Relaxed crystal structures

BaSnO2 (P21/c), relaxed in r2SCAN:
{"group": "P2_1/c", "cell": {"a": 5.268, "b": 11.015, "c": 5.464, "beta": 92.37}, "sites": [["Ba", "4e", 0.0149, 0.1263, 0.2418], ["Sn", "4e", 0.4893, 0.6285, 0.7556], ["O", "4e", 0.1221, 0.1288, 0.7329], ["O", "4e", 0.448, 0.6979, 0.1063]]}

BaSnS2 (P21/c), relaxed in r2SCAN:
{"group": "P2_1/c", "cell": {"a": 6.141, "b": 12.322, "c": 6.311, "beta": 96.35}, "sites": [["Ba", "4e", 0.0571, 0.1207, 0.2575], ["Sn", "4e", 0.461, 0.6319, 0.7073], ["S", "4e", 0.124, 0.1241, 0.7633], ["S", "4e", 0.4308, 0.6634, 0.1118]]}

RaPbS2 (P21/c), relaxed in r2SCAN:
{"group": "P2_1/c", "cell": {"a": 6.362, "b": 12.958, "c": 6.476, "beta": 92.39}, "sites": [["Ra", "4e", 0.0168, 0.1262, 0.2567], ["Pb", "4e", 0.5041, 0.6357, 0.7424], ["S", "4e", 0.0698, 0.1233, 0.757], ["S", "4e", 0.4826, 0.6571, 0.1622]]}

BaPbS2 (P21/c), relaxed in r2SCAN:
{"group": "P2_1/c", "cell": {"a": 6.26, "b": 12.655, "c": 6.311, "beta": 91.2}, "sites": [["Ba", "4e", 0.0099, 0.1258, 0.2552], ["Pb", "4e", 0.5104, 0.6351, 0.7518], ["S", "4e", 0.0501, 0.1242, 0.7546], ["S", "4e", 0.4915, 0.6488, 0.1902]]}

BaPbSe2 (Fd-3m), relaxed in r2SCAN:
{"group": "Fd-3m", "origin": 2, "cell": {"a": 12.836}, "sites": [["Ba", "16d", 0.5, 0.5, 0.5], ["Pb", "16c", 0, 0, 0], ["Se", "32e", 0.2454, 0.2454, 0.2454]]}

SrPbSe2 (Fd-3m), relaxed in HSEsol:
{"group": "Fd-3m", "origin": 2, "cell": {"a": 12.333}, "sites": [["Sr", "16d", 0.5, 0.5, 0.5], ["Pb", "16c", 0, 0, 0], ["Se", "32e", 0.2497, 0.2497, 0.2497]]}

BaPbTe2 (Fd-3m), relaxed in r2SCAN:
{"group": "Fd-3m", "origin": 2, "cell": {"a": 13.616}, "sites": [["Ba", "16d", 0.5, 0.5, 0.5], ["Pb", "16c", 0, 0, 0], ["Te", "32e", 0.2441, 0.2441, 0.2441]]}

SrSnTe2 (Fd-3m), relaxed in HSEsol:
{"group": "Fd-3m", "origin": 2, "cell": {"a": 12.967}, "sites": [["Sr", "16d", 0.5, 0.5, 0.5], ["Sn", "16c", 0, 0, 0], ["Te", "32e", 0.2459, 0.2459, 0.2459]]}

BaPbSe2 (P21/c), relaxed in HSEsol:
{"group": "P2_1/c", "cell": {"a": 6.419, "b": 12.89, "c": 6.419, "beta": 90.36}, "sites": [["Ba", "4e", 0.0067, 0.1254, 0.2521], ["Pb", "4e", 0.5162, 0.6374, 0.763], ["Se", "4e", 0.0393, 0.125, 0.7509], ["Se", "4e", 0.4959, 0.6417, 0.2157]]}

BaPbSe2 (C2/c), relaxed in HSEsol:
{"group": "C2/c", "cell": {"a": 9.035, "b": 9.127, "c": 7.886, "beta": 126.49}, "sites": [["Ba", "4e", 0, 0.6229, 0.25], ["Pb", "4e", 0, 0.1486, 0.25], ["Se", "8f", 0.2433, 0.3611, 0.2614]]}

BaPbTe2 (R-3m), relaxed in HSEsol:
{"group": "R-3m", "cell": {"a": 4.735, "c": 23.339}, "sites": [["Ba", "3a", 0, 0, 0], ["Pb", "3b", 0, 0, 0.5], ["Te", "6c", 0, 0, 0.2438]]}

BaPbSe2 (C2/c), relaxed in r2SCAN:
{"group": "C2/c", "cell": {"a": 9.165, "b": 9.277, "c": 7.994, "beta": 126.5}, "sites": [["Ba", "4e", 0, 0.6224, 0.25], ["Pb", "4e", 0, 0.1506, 0.25], ["Se", "8f", 0.2416, 0.3596, 0.2603]]}
